Relaxed point defects in Cu6TiMoSe8 (P-42m)

Each is one defect in a periodic cell, named by the atoms that it adds and removes. Nearby atoms may have rearranged, and its site needn't be the most stable one. Unless it was free, the lattice is the bulk crystal's, which may come from another functional.

One Se vacancy (Cu24Mo4Se31Ti4, charge +2), relaxed in r2SCAN:
63
Lattice="-11.2106 0 0 0 -11.2106 0 -5.6053 -5.6053 11.1672" pbc="T T T"
Ti -5.599 -5.536 0.05
Cu -2.642 -5.886 0.309
Cu -5.968 -2.58 0.337
Se -7.028 -9.776 1.391
Se -1.433 -9.769 1.392
Se -9.836 -6.974 1.367
Se -4.316 -7.012 1.424
Se -1.434 -4.171 1.405
Se -9.827 -1.367 1.367
Se -4.225 -1.374 1.389
Se -7.064 -4.272 1.461
Cu -11.21 -11.155 2.746
Cu -5.632 -11.178 2.776
Cu -11.227 -5.582 2.77
Cu -5.614 -5.585 2.834
Se -12.54 -12.59 4.139
Se -9.77 -9.835 4.144
Se -6.949 -12.615 4.182
Se -4.189 -9.86 4.172
Se -12.551 -7.008 4.175
Se -6.956 -7.017 4.202
Se -9.8 -4.251 4.171
Se -4.177 -4.241 4.195
Mo -11.159 -11.212 5.524
Cu -11.182 -2.821 5.548
Cu -13.974 -11.256 5.561
Cu -8.366 -11.227 5.558
Mo -5.572 -11.23 5.574
Cu -11.137 -8.421 5.55
Cu -5.547 -8.433 5.574
Cu -13.973 -5.643 5.582
Mo -11.177 -5.625 5.574
Cu -8.37 -5.628 5.577
Mo -5.569 -5.624 5.59
Cu -5.56 -2.827 5.581
Se -12.569 -9.832 6.929
Se -9.803 -12.622 6.955
Se -4.199 -12.603 6.985
Se -6.952 -9.839 6.953
Se -9.79 -6.996 6.977
Se -4.193 -7.001 6.99
Se -12.554 -4.242 6.961
Se -6.948 -4.244 6.97
Cu -11.495 -11.516 8.159
Cu -5.573 -11.198 8.37
Cu -11.17 -5.619 8.37
Cu -5.575 -5.618 8.38
Se -9.817 -15.364 9.742
Se -7.054 -12.571 9.741
Se -7.038 -6.978 9.747
Se -15.434 -15.37 9.755
Se -15.419 -9.754 9.75
Se -12.629 -7.001 9.751
Se -12.612 -12.551 9.866
Cu -14.027 -16.779 11.144
Ti -11.216 -16.762 11.138
Cu -8.429 -16.772 11.14
Ti -5.635 -16.778 11.148
Ti -5.613 -11.153 11.135
Cu -5.636 -8.366 11.147
Cu -11.233 -14.001 11.156
Cu -5.647 -13.969 11.15
Cu -14.054 -11.162 11.16

One Se vacancy (Cu24Mo4Se31Ti4, charge +1, atomic moments summing to 0.8 μB), relaxed in r2SCAN:
63
Lattice="-11.2106 0 0 0 -11.2106 0 -5.6053 -5.6053 11.1672" pbc="T T T"
Ti -5.668 -5.604 0.049
Cu -2.644 -5.855 0.292
Cu -5.949 -2.578 0.329
Se -7.029 -9.78 1.391
Se -1.429 -9.77 1.388
Se -9.839 -6.973 1.371
Se -4.28 -7.025 1.427
Se -1.424 -4.161 1.404
Se -9.826 -1.366 1.363
Se -4.218 -1.364 1.388
Se -7.085 -4.237 1.468
Cu -11.207 -11.156 2.741
Cu -5.629 -11.177 2.774
Cu -11.226 -5.578 2.769
Cu -5.618 -5.586 2.819
Se -12.539 -12.591 4.148
Se -6.947 -12.617 4.18
Se -4.193 -9.856 4.174
Se -9.77 -9.835 4.151
Se -12.552 -7.003 4.169
Se -6.951 -7.014 4.196
Se -9.795 -4.255 4.175
Se -4.183 -4.248 4.186
Mo -11.16 -11.211 5.532
Cu -13.972 -11.245 5.568
Cu -8.367 -11.236 5.563
Mo -5.572 -11.23 5.573
Cu -11.148 -8.422 5.551
Cu -5.556 -8.433 5.579
Cu -13.974 -5.642 5.58
Mo -11.178 -5.624 5.574
Cu -8.37 -5.637 5.582
Mo -5.569 -5.626 5.585
Cu -11.171 -2.82 5.556
Cu -5.557 -2.829 5.579
Se -9.811 -12.605 6.978
Se -4.196 -12.603 6.982
Se -12.555 -9.837 6.951
Se -6.953 -9.846 6.957
Se -9.798 -7 6.978
Se -4.192 -7.003 6.988
Se -12.553 -4.241 6.959
Se -6.949 -4.245 6.968
Cu -11.439 -11.457 8.22
Cu -5.569 -11.207 8.371
Cu -11.173 -5.617 8.372
Cu -5.576 -5.623 8.379
Se -15.436 -15.371 9.749
Se -9.816 -15.364 9.736
Se -7.047 -12.564 9.742
Se -15.417 -9.756 9.743
Se -7.039 -6.979 9.746
Se -12.658 -12.6 9.82
Se -12.624 -6.993 9.752
Cu -14.03 -16.777 11.141
Ti -11.215 -16.762 11.138
Cu -8.426 -16.768 11.137
Ti -5.632 -16.776 11.145
Cu -5.644 -13.968 11.148
Ti -5.612 -11.153 11.136
Cu -5.632 -8.365 11.142
Cu -11.237 -14.01 11.15
Cu -14.062 -11.167 11.155

One Se vacancy (Cu24Mo4Se31Ti4, charge -1, atomic moments summing to 0.8 μB), relaxed in r2SCAN:
63
Lattice="-11.2106 0 0 0 -11.2106 0 -5.6053 -5.6053 11.1672" pbc="T T T"
Cu -2.815 -11.17 0.011
Cu -5.624 -8.383 -0.001
Ti -5.642 -5.58 0.012
Cu -2.835 -5.564 0.012
Cu -5.633 -2.774 0.017
Cu -0.021 -2.755 0.026
Se -7.026 -9.775 1.399
Se -1.398 -9.757 1.41
Se -9.835 -6.975 1.38
Se -4.226 -6.98 1.401
Se -7.039 -4.171 1.417
Se -1.425 -4.172 1.423
Se -4.226 -1.365 1.403
Se -9.815 -1.333 1.407
Cu -11.303 -11.232 2.743
Cu -5.64 -11.178 2.785
Cu -11.235 -5.592 2.782
Cu -5.627 -5.573 2.787
Se -12.522 -12.586 4.233
Se -7.049 -12.556 4.17
Se -4.197 -9.857 4.19
Se -12.506 -7.103 4.165
Se -6.945 -7.009 4.176
Se -9.795 -4.267 4.186
Se -4.187 -4.247 4.184
Cu -8.471 -11.196 5.537
Cu -11.117 -8.534 5.51
Cu -13.965 -5.699 5.547
Cu -5.611 -2.807 5.544
Cu -14.012 -11.215 5.63
Mo -5.627 -11.213 5.567
Cu -5.566 -8.428 5.576
Mo -11.168 -5.677 5.562
Cu -8.368 -5.652 5.582
Mo -5.569 -5.626 5.577
Cu -11.136 -2.87 5.626
Mo -11.2 -11.279 5.697
Se -7.049 -9.811 6.901
Se -9.786 -7.086 6.932
Se -9.78 -12.652 7.047
Se -4.271 -12.581 6.99
Se -12.551 -9.849 7.019
Se -4.199 -7.012 6.987
Se -12.55 -4.304 6.956
Se -6.959 -4.247 6.961
Cu -11.199 -11.277 8.434
Cu -5.661 -11.156 8.368
Cu -11.16 -5.676 8.364
Cu -5.576 -5.616 8.378
Se -15.419 -15.367 9.741
Se -9.824 -15.404 9.755
Se -12.655 -12.603 9.799
Se -7.042 -12.567 9.768
Se -15.451 -9.764 9.763
Se -9.844 -9.789 9.779
Se -12.627 -6.991 9.769
Se -7.015 -6.967 9.779
Cu -14.026 -16.767 11.14
Cu -5.624 -13.967 11.138
Ti -11.232 -16.786 11.164
Ti -5.605 -16.759 11.16
Cu -14.048 -11.169 11.165
Ti -5.638 -11.168 11.165

One Cu vacancy (Cu23Mo4Se32Ti4, charge -1), loosely relaxed in r2SCAN:
63
Lattice="-11.2106 0 0 0 -11.2106 0 -5.6053 -5.6053 11.1672" pbc="T T T"
Cu -8.437 -11.171 0.002
Cu -5.645 -8.383 0.005
Cu -8.44 -5.57 0.015
Cu -0.038 -2.767 0.005
Se -7.02 -9.799 1.422
Se -1.433 -9.778 1.395
Se -9.847 -6.978 1.397
Se -4.23 -6.979 1.386
Se -7.032 -4.175 1.417
Se -1.437 -4.173 1.408
Se -9.84 -1.365 1.391
Se -4.219 -1.383 1.364
Cu -11.238 -11.173 2.794
Cu -5.612 -11.222 2.796
Cu -11.242 -5.573 2.786
Cu -5.629 -5.584 2.785
Se -12.566 -12.626 4.183
Se -6.945 -12.585 4.229
Se -9.806 -9.896 4.214
Se -4.182 -9.862 4.181
Se -12.557 -7.015 4.181
Se -6.942 -7.022 4.188
Se -9.804 -4.253 4.19
Se -4.184 -4.264 4.177
Cu -13.979 -11.255 5.582
Mo -11.174 -11.243 5.583
Mo -5.584 -11.236 5.58
Cu -11.166 -8.454 5.565
Cu -5.554 -8.451 5.597
Cu -13.976 -5.648 5.583
Mo -11.182 -5.636 5.583
Cu -8.369 -5.646 5.58
Mo -5.565 -5.634 5.581
Cu -11.17 -2.827 5.602
Cu -5.554 -2.822 5.557
Se -6.955 -9.888 6.915
Se -9.811 -12.586 6.956
Se -4.195 -12.612 6.995
Se -12.573 -9.855 6.969
Se -9.802 -7.018 6.981
Se -4.191 -7.007 6.994
Se -12.562 -4.26 6.976
Se -6.944 -4.246 6.96
Cu -11.202 -11.259 8.37
Cu -5.578 -11.186 8.367
Cu -11.186 -5.64 8.382
Cu -5.579 -5.623 8.382
Se -15.439 -15.381 9.765
Se -9.846 -15.384 9.755
Se -12.655 -12.591 9.783
Se -7.026 -12.566 9.752
Se -15.43 -9.768 9.785
Se -9.849 -9.793 9.755
Se -12.65 -6.982 9.764
Se -7.034 -6.979 9.757
Cu -8.437 -16.774 11.147
Ti -11.24 -16.79 11.164
Ti -5.638 -16.782 11.165
Cu -5.644 -13.976 11.158
Ti -11.248 -11.183 11.164
Cu -8.44 -11.173 11.157
Ti -5.637 -11.173 11.164
Cu -11.248 -8.383 11.159

One Ti vacancy (Cu24Mo4Se32Ti3, charge -2), relaxed in r2SCAN:
63
Lattice="-11.2106 0 0 0 -11.2106 0 -5.6053 -5.6053 11.1672" pbc="T T T"
Cu -8.573 -11.185 0.048
Cu -2.695 -11.144 0.097
Cu -0.063 -8.51 0.086
Cu -0.034 -2.641 0.051
Se -7.059 -9.791 1.386
Se -9.86 -6.991 1.374
Se -4.236 -6.972 1.377
Se -7.039 -4.168 1.407
Se -1.42 -4.153 1.391
Se -4.217 -1.35 1.377
Se -9.704 -1.511 1.485
Se -1.523 -9.678 1.569
Cu -11.203 -11.21 2.444
Cu -5.623 -11.163 2.777
Cu -11.251 -5.583 2.78
Cu -5.635 -5.573 2.778
Se -12.468 -12.556 4.095
Se -9.858 -9.947 4.098
Se -4.16 -9.844 4.15
Se -6.956 -12.602 4.172
Se -12.573 -7.044 4.152
Se -6.966 -7.018 4.169
Se -9.813 -4.248 4.174
Se -4.186 -4.244 4.17
Cu -13.958 -11.264 5.543
Cu -11.152 -8.458 5.543
Mo -11.174 -11.242 5.615
Cu -8.377 -11.244 5.577
Mo -5.566 -11.22 5.568
Cu -5.538 -8.421 5.553
Cu -13.995 -5.67 5.563
Mo -11.196 -5.639 5.57
Cu -8.373 -5.646 5.576
Mo -5.582 -5.624 5.564
Cu -11.174 -2.827 5.576
Cu -5.556 -2.832 5.572
Se -9.786 -12.63 7.007
Se -4.178 -12.613 6.97
Se -12.574 -9.842 6.966
Se -6.947 -9.842 6.964
Se -9.802 -7.027 6.97
Se -4.239 -6.971 7.023
Se -12.573 -4.257 6.966
Se -6.951 -4.251 6.972
Cu -11.195 -11.224 8.4
Cu -5.577 -11.241 8.379
Cu -11.178 -5.632 8.381
Cu -5.612 -5.601 8.498
Se -9.814 -15.407 9.791
Se -12.656 -12.583 9.768
Se -7.018 -12.603 9.787
Se -15.466 -9.762 9.782
Se -9.836 -9.764 9.766
Se -12.659 -6.958 9.783
Se -15.541 -15.453 9.868
Se -6.971 -6.878 9.873
Ti -11.245 -16.781 11.161
Cu -11.249 -13.979 11.156
Cu -14.05 -11.167 11.163
Ti -11.249 -11.171 11.165
Cu -8.441 -11.169 11.155
Ti -5.642 -11.176 11.161
Cu -11.249 -8.371 11.165

One Ti vacancy (Cu24Mo4Se32Ti3, charge -1, atomic moments summing to 2.3 μB), relaxed in r2SCAN:
63
Lattice="-11.2106 0 0 0 -11.2106 0 -5.6053 -5.6053 11.1672" pbc="T T T"
Cu -2.723 -11.169 -0.001
Cu -0.038 -8.487 0.003
Cu -5.642 -8.374 0.001
Cu -8.443 -5.565 -0.001
Ti -5.641 -5.568 0.002
Cu -2.833 -5.565 -0.001
Cu -5.64 -2.765 0.001
Se -9.843 -1.364 1.343
Se -7.053 -9.79 1.392
Se -1.403 -9.807 1.371
Se -9.858 -6.989 1.376
Se -4.233 -6.974 1.389
Se -7.039 -4.167 1.408
Se -1.417 -4.154 1.392
Se -4.218 -1.348 1.376
Cu -11.229 -11.198 2.644
Cu -5.634 -11.177 2.783
Cu -11.242 -5.575 2.784
Cu -5.634 -5.574 2.789
Se -12.53 -12.597 4.148
Se -9.823 -9.891 4.143
Se -6.95 -12.624 4.182
Se -4.189 -9.851 4.179
Se -12.567 -7.017 4.18
Se -6.953 -7.014 4.192
Se -9.794 -4.256 4.181
Se -4.193 -4.255 4.192
Cu -13.971 -11.252 5.573
Mo -11.173 -11.245 5.577
Cu -8.375 -11.245 5.577
Mo -5.572 -11.237 5.585
Cu -11.163 -8.447 5.569
Cu -5.555 -8.431 5.591
Cu -13.986 -5.652 5.594
Mo -11.18 -5.634 5.585
Cu -8.369 -5.643 5.594
Mo -5.579 -5.628 5.597
Cu -11.172 -2.832 5.577
Cu -5.564 -2.837 5.594
Se -9.795 -12.622 6.986
Se -4.189 -12.616 6.997
Se -12.554 -9.862 6.966
Se -6.955 -9.849 6.978
Se -9.799 -7.018 6.997
Se -4.232 -6.976 7.04
Se -12.568 -4.251 6.979
Se -6.944 -4.262 7.006
Cu -11.181 -11.24 8.386
Cu -5.579 -11.23 8.386
Cu -11.186 -5.629 8.385
Cu -5.6 -5.61 8.52
Se -15.466 -15.387 9.793
Se -9.826 -15.394 9.777
Se -12.646 -12.584 9.769
Se -7.024 -12.594 9.778
Se -15.458 -9.762 9.779
Se -9.836 -9.775 9.767
Se -12.656 -6.961 9.78
Se -7.033 -6.954 9.795
Cu -14.159 -16.769 11.154
Ti -11.245 -16.779 11.164
Ti -5.64 -11.174 11.164
Cu -5.648 -8.258 11.156

One Mo vacancy (Cu24Mo3Se32Ti4, charge -6), loosely relaxed in r2SCAN:
63
Lattice="-11.2106 0 0 0 -11.2106 0 -5.6053 -5.6053 11.1672" pbc="T T T"
Cu -8.435 -11.196 0.038
Cu -2.823 -11.169 0.019
Cu -0.043 -8.393 0.027
Cu -0.016 -2.78 0.033
Ti -11.231 -11.195 0.052
Se -6.989 -9.799 1.414
Se -1.397 -9.819 1.445
Se -9.828 -6.968 1.387
Se -4.236 -6.974 1.379
Se -7.03 -4.193 1.37
Se -1.416 -4.22 1.412
Se -9.845 -1.371 1.431
Se -4.245 -1.389 1.382
Cu -5.603 -11.207 2.844
Cu -11.224 -5.604 2.845
Cu -5.637 -5.573 2.783
Cu -11.215 -11.207 3.072
Se -12.773 -12.807 3.973
Se -9.613 -9.651 3.973
Se -6.991 -7.022 4.206
Se -4.192 -4.22 4.208
Se -7.07 -12.559 4.26
Se -4.101 -9.931 4.288
Se -12.499 -7.114 4.283
Se -9.875 -4.145 4.268
Cu -5.582 -13.99 5.599
Cu -11.174 -13.191 5.571
Cu -13.159 -11.241 5.594
Cu -9.157 -11.232 5.58
Mo -5.617 -11.225 5.581
Cu -11.179 -9.258 5.592
Cu -5.57 -8.463 5.58
Cu -13.964 -5.644 5.58
Mo -11.201 -5.606 5.583
Cu -8.435 -5.633 5.596
Mo -5.585 -5.628 5.571
Se -4.118 -12.516 6.894
Se -7.085 -9.886 6.881
Se -9.903 -7.1 6.897
Se -12.539 -4.141 6.882
Se -4.192 -7.024 6.964
Se -6.974 -4.242 6.959
Se -9.617 -12.796 7.201
Se -12.774 -9.647 7.19
Cu -11.198 -11.226 8.074
Cu -5.612 -11.212 8.317
Cu -11.219 -5.611 8.318
Cu -5.576 -5.636 8.384
Se -12.609 -12.584 9.724
Se -9.848 -9.81 9.728
Se -15.44 -15.404 9.79
Se -9.84 -15.421 9.762
Se -7.007 -12.591 9.769
Se -15.466 -9.793 9.764
Se -12.641 -6.961 9.768
Se -7.021 -6.985 9.789
Cu -11.249 -13.985 11.144
Cu -14.032 -11.214 11.12
Ti -11.235 -11.191 11.109
Cu -8.439 -11.168 11.141
Cu -11.225 -8.393 11.128
Ti -11.235 -16.797 11.164
Ti -5.63 -11.193 11.166

One Mo vacancy (Cu24Mo3Se32Ti4, charge -5, atomic moments summing to 0.9 μB), loosely relaxed in r2SCAN:
63
Lattice="-11.2106 0 0 0 -11.2106 0 -5.6053 -5.6053 11.1672" pbc="T T T"
Cu -8.436 -11.193 0.043
Cu -2.821 -11.168 0.032
Cu -0.049 -8.394 0.043
Ti -0.025 -5.584 -0.001
Cu -11.226 -2.78 0.038
Ti -11.23 -11.196 0.064
Se -6.994 -9.788 1.409
Se -9.824 -6.961 1.385
Se -4.24 -6.967 1.37
Se -7.026 -4.192 1.355
Se -1.421 -4.216 1.41
Se -9.844 -1.371 1.443
Se -4.254 -1.39 1.382
Se -1.395 -9.824 1.47
Cu -5.616 -11.201 2.838
Cu -11.227 -5.598 2.841
Cu -5.64 -5.571 2.778
Cu -11.214 -11.214 3.105
Se -12.789 -12.807 3.976
Se -9.614 -9.644 3.976
Se -7.064 -12.562 4.246
Se -6.983 -7.013 4.204
Se -4.201 -4.229 4.204
Se -4.118 -9.933 4.282
Se -12.499 -7.1 4.278
Se -9.877 -4.15 4.259
Cu -5.583 -13.996 5.593
Cu -11.175 -13.2 5.556
Cu -13.173 -11.239 5.594
Cu -9.124 -11.229 5.569
Mo -5.625 -11.226 5.582
Cu -11.175 -9.256 5.6
Cu -5.569 -8.458 5.581
Cu -13.967 -5.642 5.582
Mo -11.2 -5.605 5.585
Cu -8.431 -5.631 5.591
Mo -5.586 -5.627 5.575
Se -4.139 -12.522 6.905
Se -7.068 -9.877 6.898
Se -9.895 -7.082 6.908
Se -12.54 -4.158 6.897
Se -4.201 -7.013 6.968
Se -6.968 -4.248 6.96
Se -9.601 -12.809 7.176
Se -12.762 -9.662 7.201
Cu -11.19 -11.259 8.038
Cu -5.614 -11.213 8.323
Cu -11.213 -5.612 8.325
Cu -5.581 -5.631 8.391
Se -12.609 -12.592 9.709
Se -9.846 -9.818 9.704
Se -15.446 -15.402 9.802
Se -9.831 -15.419 9.769
Se -7.009 -12.596 9.776
Se -15.468 -9.79 9.763
Se -12.643 -6.958 9.769
Se -7.02 -6.98 9.799
Cu -11.245 -13.984 11.14
Cu -14.028 -11.216 11.108
Ti -11.235 -11.191 11.094
Cu -8.439 -11.167 11.136
Cu -11.219 -8.396 11.113
Ti -11.237 -16.793 11.164

One interstitial Se atom (Cu24Mo4Se33Ti4, charge -2), loosely relaxed in r2SCAN:
65
Lattice="-11.2106 0 0 0 -11.2106 0 -5.6053 -5.6053 11.1672" pbc="T T T"
Ti -5.674 -11.144 0.047
Ti -11.193 -5.623 0.048
Cu -8.484 -11.142 0.069
Cu -11.205 -8.427 0.067
Cu -5.678 -8.329 0.073
Cu -8.387 -5.6 0.067
Se -1.49 -9.846 1.349
Se -4.17 -6.921 1.334
Se -9.897 -1.44 1.329
Se -1.39 -4.22 1.418
Se -6.972 -4.117 1.359
Se -4.249 -1.364 1.379
Se -7.052 -9.766 1.485
Se -9.793 -7.019 1.453
Cu -11.479 -11.432 2.675
Cu -5.394 -5.347 2.683
Cu -5.634 -11.199 2.839
Cu -11.191 -5.617 2.855
Se -9.988 -10.09 3.88
Se -6.732 -6.839 3.895
Se -12.693 -12.767 4.187
Se -4.055 -4.126 4.187
Se -6.961 -12.608 4.264
Se -4.214 -9.867 4.255
Se -12.519 -7.035 4.269
Se -9.776 -4.294 4.274
Mo -11.22 -11.286 5.456
Mo -5.534 -5.594 5.462
Cu -13.976 -11.3 5.581
Cu -8.37 -11.09 5.575
Cu -10.978 -8.442 5.577
Cu -5.71 -8.446 5.573
Cu -8.373 -5.838 5.58
Cu -13.982 -5.624 5.568
Cu -11.193 -2.835 5.568
Cu -5.519 -2.84 5.582
Mo -5.53 -11.288 5.681
Se -8.422 -8.411 5.672
Mo -11.224 -5.591 5.71
Se -9.795 -12.587 6.905
Se -12.527 -9.847 6.875
Se -4.232 -7.012 6.916
Se -6.979 -4.281 6.873
Se -12.737 -4.08 6.92
Se -4.054 -12.763 6.983
Se -6.735 -10.07 7.26
Se -10.057 -6.754 7.34
Cu -11.175 -11.213 8.308
Cu -5.614 -5.625 8.31
Cu -5.33 -11.482 8.485
Cu -11.494 -5.316 8.485
Se -9.808 -9.755 9.686
Se -7.064 -7.011 9.682
Se -15.464 -15.414 9.76
Se -9.9 -15.316 9.817
Se -12.616 -12.559 9.761
Se -6.974 -12.648 9.813
Se -15.381 -9.839 9.812
Se -12.709 -6.917 9.812
Ti -11.199 -11.139 11.108
Cu -8.389 -11.141 11.089
Cu -5.683 -8.431 11.09
Cu -11.215 -8.334 11.084
Cu -8.486 -5.61 11.081
Ti -5.678 -5.62 11.104

One interstitial Cu atom (Cu25Mo4Se32Ti4, charge +1), loosely relaxed in r2SCAN:
65
Lattice="-11.2106 0 0 0 -11.2106 0 -5.6053 -5.6053 11.1672" pbc="T T T"
Ti -5.656 -11.188 -0.001
Cu -0.036 -8.448 0.003
Ti -0.031 -5.619 -0.001
Se -7.036 -9.754 1.446
Se -1.476 -9.827 1.387
Se -9.806 -7.011 1.422
Se -4.241 -6.996 1.387
Se -7.051 -4.2 1.4
Se -1.428 -4.219 1.405
Se -9.856 -1.429 1.362
Se -4.255 -1.385 1.385
Cu -9.493 -9.484 1.64
Cu -11.206 -11.175 2.737
Cu -5.636 -11.22 2.794
Cu -11.249 -5.605 2.795
Cu -5.639 -5.595 2.78
Se -12.535 -12.603 4.16
Se -6.956 -12.64 4.194
Se -4.205 -9.877 4.178
Se -9.764 -9.826 4.176
Se -12.571 -7.024 4.195
Se -6.958 -7.027 4.185
Se -9.806 -4.271 4.178
Se -4.205 -4.274 4.181
Cu -13.975 -11.253 5.57
Cu -8.367 -11.254 5.581
Mo -5.576 -11.252 5.588
Mo -11.167 -11.231 5.565
Cu -11.17 -8.435 5.583
Cu -5.566 -8.449 5.582
Cu -13.99 -5.651 5.589
Cu -8.385 -5.657 5.581
Mo -11.191 -5.635 5.586
Mo -5.585 -5.643 5.582
Cu -11.166 -2.832 5.566
Cu -5.562 -2.845 5.586
Se -9.802 -12.613 6.978
Se -4.186 -12.627 6.984
Se -12.552 -9.867 6.961
Se -6.952 -9.871 6.978
Se -9.822 -7.004 7.004
Se -4.212 -7.02 6.994
Se -6.974 -4.259 6.961
Se -12.573 -4.24 6.958
Cu -5.578 -11.258 8.381
Cu -11.178 -11.237 8.376
Cu -5.647 -5.674 8.366
Cu -11.227 -5.624 8.384
Se -15.472 -15.427 9.717
Se -12.635 -12.604 9.738
Se -9.857 -15.403 9.767
Se -7.022 -12.624 9.775
Se -15.443 -9.82 9.773
Se -9.833 -9.788 9.767
Se -12.663 -6.982 9.783
Se -7.069 -7.034 9.752
Cu -11.244 -13.984 11.145
Cu -14.033 -11.215 11.138
Cu -5.673 -8.43 11.132
Cu -8.465 -5.623 11.127
Ti -5.664 -5.621 11.141
Cu -14.078 -16.785 11.162
Ti -11.243 -11.192 11.159
Cu -8.442 -11.21 11.156
Cu -11.259 -8.394 11.164

One interstitial Ti atom (Cu24Mo4Se32Ti5, charge +4), loosely relaxed in r2SCAN:
65
Lattice="-11.2106 0 0 0 -11.2106 0 -5.6053 -5.6053 11.1672" pbc="T T T"
Cu -0.068 -8.379 0.005
Cu -8.44 -5.537 0.001
Cu -11.212 -2.777 0.006
Ti -0.051 -11.203 0.055
Ti -5.618 -5.559 0.056
Se -4.234 -1.376 1.341
Se -1.435 -9.789 1.417
Se -9.817 -6.999 1.445
Se -4.234 -6.985 1.401
Se -7.031 -4.176 1.42
Se -1.421 -4.193 1.365
Se -9.833 -1.376 1.401
Se -7.047 -9.776 1.457
Cu -5.536 -11.289 2.825
Cu -11.231 -11.182 2.809
Cu -5.636 -5.589 2.811
Cu -11.318 -5.496 2.836
Se -12.565 -12.624 4.185
Se -6.96 -12.629 4.194
Se -9.804 -9.861 4.207
Se -4.192 -9.861 4.189
Se -12.569 -7.021 4.191
Se -6.957 -7.014 4.21
Se -4.193 -4.251 4.183
Se -9.793 -4.246 4.192
Cu -13.981 -11.251 5.577
Mo -11.193 -11.246 5.583
Cu -8.375 -11.246 5.591
Mo -5.587 -11.231 5.587
Cu -11.169 -8.438 5.591
Cu -5.568 -8.442 5.59
Cu -13.984 -5.645 5.573
Mo -11.177 -5.638 5.58
Cu -8.377 -5.646 5.595
Mo -5.57 -5.624 5.584
Cu -11.168 -2.83 5.572
Cu -5.563 -2.835 5.578
Se -12.572 -4.242 6.939
Se -9.799 -12.614 6.985
Se -4.198 -12.616 6.968
Se -6.959 -9.856 6.979
Se -12.572 -9.845 6.965
Se -9.809 -7.007 6.995
Se -4.198 -7.018 6.983
Se -6.968 -4.244 6.968
Cu -11.097 -11.132 8.337
Cu -5.68 -5.722 8.338
Cu -5.571 -11.243 8.364
Cu -11.209 -5.607 8.352
Se -15.434 -15.369 9.711
Se -12.662 -12.595 9.712
Se -9.833 -15.388 9.755
Se -7.036 -12.591 9.755
Se -15.441 -9.777 9.758
Se -9.835 -9.789 9.816
Se -12.639 -6.987 9.753
Se -7.03 -6.985 9.813
Ti -5.65 -11.168 11.112
Ti -11.22 -5.599 11.104
Cu -8.438 -16.763 11.16
Ti -14.047 -13.984 11.164
Cu -11.221 -13.983 11.158
Cu -8.436 -11.221 11.165
Cu -11.272 -8.381 11.165
Cu -14.046 -5.603 11.154

One interstitial Mo atom (Cu24Mo5Se32Ti4, charge +6), loosely relaxed in r2SCAN:
65
Lattice="-11.2106 0 0 0 -11.2106 0 -5.6053 -5.6053 11.1672" pbc="T T T"
Cu -2.841 -11.139 0.021
Cu -0.057 -8.374 0.01
Cu -2.841 -5.667 0.023
Cu -8.467 -5.574 0.009
Cu -11.197 -2.794 0.037
Cu -5.717 -2.789 0.038
Ti -11.247 -11.206 0.08
Mo -8.466 -8.39 0.057
Ti -5.647 -5.594 0.081
Se -4.233 -1.399 1.338
Se -1.413 -9.793 1.429
Se -4.268 -7.025 1.406
Se -7.058 -4.22 1.437
Se -1.452 -4.195 1.353
Se -9.816 -1.373 1.405
Se -7.067 -9.785 1.474
Se -9.821 -7.017 1.47
Cu -11.216 -11.195 2.829
Cu -5.659 -5.626 2.837
Cu -5.489 -11.317 2.854
Cu -11.375 -5.46 2.857
Se -12.573 -12.628 4.194
Se -6.962 -12.632 4.197
Se -9.802 -9.859 4.223
Se -4.189 -9.85 4.21
Se -12.585 -7.03 4.195
Se -6.985 -7.035 4.241
Se -4.212 -4.263 4.181
Se -9.804 -4.249 4.195
Cu -13.985 -11.255 5.586
Cu -8.379 -11.252 5.598
Mo -11.199 -11.249 5.589
Mo -5.592 -11.232 5.596
Cu -11.176 -8.44 5.597
Cu -5.579 -8.446 5.611
Cu -13.998 -5.648 5.569
Mo -11.191 -5.643 5.585
Cu -8.394 -5.648 5.612
Mo -5.583 -5.631 5.592
Cu -11.177 -2.834 5.577
Cu -5.566 -2.839 5.579
Se -12.593 -4.24 6.935
Se -9.803 -12.617 6.992
Se -4.203 -12.623 6.968
Se -6.972 -9.862 6.986
Se -12.578 -9.842 6.973
Se -9.826 -7.009 7.005
Se -4.204 -7.02 6.993
Se -6.979 -4.243 6.974
Cu -11.005 -11.03 8.293
Cu -5.743 -5.773 8.324
Cu -11.246 -5.617 8.349
Cu -5.579 -11.25 8.362
Se -15.406 -15.349 9.708
Se -12.719 -12.661 9.729
Se -9.846 -15.405 9.755
Se -7.043 -12.615 9.757
Se -15.445 -9.791 9.769
Se -12.663 -7.01 9.76
Se -9.845 -9.796 9.894
Se -7.03 -6.992 9.867
Cu -14.037 -16.796 11.147
Ti -5.685 -11.163 11.094
Ti -11.211 -5.641 11.086
Cu -11.258 -14.031 11.161
